Relaxed structures from a DFT study of gaseous AsHI; name: hydridoiodoarsenic

They can include metastable forms and fragments. An ion may have rearranged or come apart. Learned potentials proposed many of the starting structures.

The neutral form of AsHI (1 As, 1 H and 1 I atoms, doublet), relaxed in ωB97X-D3(BJ):
3
pbc="F F F"
As -0.667 0.376 -0.556
H -0.719 0.647 0.94
I 1.386 -1.024 -0.384

The cation of AsHI (1 As, 1 H and 1 I atoms, charge +1, singlet), relaxed in ωB97X-D3(BJ):
3
pbc="F F F"
As -0.653 0.373 -0.5
H -0.64 0.612 1.005
I 1.294 -0.985 -0.505

The anion of AsHI (1 As, 1 H and 1 I atoms, charge -1, singlet), relaxed in ωB97X-D3(BJ):
3
pbc="F F F"
As -0.66 0.404 -0.625
H -0.805 0.666 0.874
I 1.465 -1.07 -0.249
